Relaxed structures: Ca3GaO

In Ca3GaO, one Ga atom in 7 was replaced by Si, Hg or Pb. All runs used one cell of 35 atoms, in which the atoms and the lattice relaxed.

Ca3GaO (Pm-3m), relaxed in PBEsol:
{"group": "Pm-3m", "cell": {"a": 4.735}, "sites": [["Ca", "3c", 0, 0.5, 0.5], ["Ga", "1a", 0, 0, 0], ["O", "1b", 0.5, 0.5, 0.5]]}

Ca3GaO (Pm-3m), relaxed in HSE06:
{"group": "Pm-3m", "cell": {"a": 4.795}, "sites": [["Ca", "3c", 0, 0.5, 0.5], ["Ga", "1a", 0, 0, 0], ["O", "1b", 0.5, 0.5, 0.5]]}

Si substituting for Ga in Ca3GaO (Pm-3m), 1 in 7, relaxed in r2SCAN:
{"group": "R-3", "cell": {"a": 17.804, "c": 8.241}, "sites": [["Ca", "9e", 0, 0.5, 0], ["Ca", "18f", 0.0233, 0.6184, 0.3359], ["Ca", "18f", 0.0237, 0.1182, 0.3315], ["Ca", "18f", 0.0701, 0.8583, 0.0013], ["Ga", "18f", 0.0495, 0.2389, 0.6639], ["O", "3b", 0, 0, 0.5], ["O", "18f", 0.0476, 0.2373, 0.1657], ["Si", "3a", 0, 0, 0]]}

Si substituting for Ga in Ca3GaO (Pm-3m), 1 in 7, relaxed in PBEsol:
{"group": "R-3", "cell": {"a": 17.67, "c": 8.18}, "sites": [["Ca", "9e", 0, 0.5, 0], ["Ca", "18f", 0.0233, 0.6182, 0.3362], ["Ca", "18f", 0.0236, 0.1182, 0.3316], ["Ca", "18f", 0.0701, 0.8584, 0.0014], ["Ga", "18f", 0.0491, 0.2387, 0.664], ["O", "3b", 0, 0, 0.5], ["O", "18f", 0.0476, 0.2373, 0.1657], ["Si", "3a", 0, 0, 0]]}

Si substituting for Ga in Ca3GaO (Pm-3m), 1 in 7, relaxed in HSE06:
{"group": "R-3", "cell": {"a": 17.884, "c": 8.277}, "sites": [["Ca", "9e", 0, 0.5, 0], ["Ca", "18f", 0.0232, 0.6185, 0.3361], ["Ca", "18f", 0.0242, 0.1181, 0.3307], ["Ca", "18f", 0.0698, 0.8588, 0.0012], ["Ga", "18f", 0.0513, 0.2394, 0.6637], ["O", "3b", 0, 0, 0.5], ["O", "18f", 0.0476, 0.2372, 0.1657], ["Si", "3a", 0, 0, 0]]}

Hg substituting for Ga in Ca3GaO (Pm-3m), 1 in 7, relaxed in r2SCAN:
{"group": "R-3", "cell": {"a": 17.874, "c": 8.276}, "sites": [["Ca", "9e", 0, 0.5, 0], ["Ca", "18f", 0.0245, 0.6203, 0.3292], ["Ca", "18f", 0.0246, 0.1207, 0.3367], ["Ca", "18f", 0.0736, 0.8551, 0.9976], ["Ga", "18f", 0.0463, 0.236, 0.6717], ["Hg", "3a", 0, 0, 0], ["O", "3b", 0, 0, 0.5], ["O", "18f", 0.0476, 0.2385, 0.1678]]}

Hg substituting for Ga in Ca3GaO (Pm-3m), 1 in 7, relaxed in PBEsol:
{"group": "R-3", "cell": {"a": 17.742, "c": 8.214}, "sites": [["Ca", "9e", 0, 0.5, 0], ["Ca", "18f", 0.0245, 0.6203, 0.3294], ["Ca", "18f", 0.0246, 0.1205, 0.3363], ["Ca", "18f", 0.0734, 0.8553, 0.9977], ["Ga", "18f", 0.0466, 0.2362, 0.6712], ["Hg", "3a", 0, 0, 0], ["O", "3b", 0, 0, 0.5], ["O", "18f", 0.0476, 0.2385, 0.1677]]}

Hg substituting for Ga in Ca3GaO (Pm-3m), 1 in 7, relaxed in HSE06:
{"group": "R-3", "cell": {"a": 17.964, "c": 8.319}, "sites": [["Ca", "9e", 0, 0.5, 0], ["Ca", "18f", 0.0245, 0.121, 0.3374], ["Ca", "18f", 0.0246, 0.6205, 0.3285], ["Ca", "18f", 0.0739, 0.8546, 0.9973], ["Ga", "18f", 0.0458, 0.2353, 0.6731], ["Hg", "3a", 0, 0, 0], ["O", "3b", 0, 0, 0.5], ["O", "18f", 0.0477, 0.2387, 0.1682]]}

Pb substituting for Ga in Ca3GaO (Pm-3m), 1 in 7, relaxed in r2SCAN:
{"group": "R-3", "cell": {"a": 17.883, "c": 8.278}, "sites": [["Ca", "9e", 0, 0.5, 0], ["Ca", "18f", 0.0237, 0.6194, 0.3334], ["Ca", "18f", 0.0242, 0.1198, 0.335], ["Ca", "18f", 0.0717, 0.8561, 0.0003], ["Ga", "18f", 0.0492, 0.2391, 0.6642], ["O", "3b", 0, 0, 0.5], ["O", "18f", 0.0477, 0.2382, 0.1665], ["Pb", "3a", 0, 0, 0]]}

Pb substituting for Ga in Ca3GaO (Pm-3m), 1 in 7, relaxed in PBEsol:
{"group": "R-3", "cell": {"a": 17.749, "c": 8.216}, "sites": [["Ca", "9e", 0, 0.5, 0], ["Ca", "18f", 0.0238, 0.6193, 0.3334], ["Ca", "18f", 0.0241, 0.1199, 0.3352], ["Ca", "18f", 0.0718, 0.8561, 0.0002], ["Ga", "18f", 0.0489, 0.2389, 0.6646], ["O", "3b", 0, 0, 0.5], ["O", "18f", 0.0477, 0.2382, 0.1665], ["Pb", "3a", 0, 0, 0]]}

Pb substituting for Ga in Ca3GaO (Pm-3m), 1 in 7, relaxed in HSE06:
{"group": "R-3", "cell": {"a": 17.969, "c": 8.316}, "sites": [["Ca", "9e", 0, 0.5, 0], ["Ca", "18f", 0.0236, 0.6194, 0.3337], ["Ca", "18f", 0.0245, 0.1196, 0.3342], ["Ca", "18f", 0.0712, 0.8565, 0.0006], ["Ga", "18f", 0.051, 0.2396, 0.6638], ["O", "3b", 0, 0, 0.5], ["O", "18f", 0.0478, 0.2382, 0.1665], ["Pb", "3a", 0, 0, 0]]}
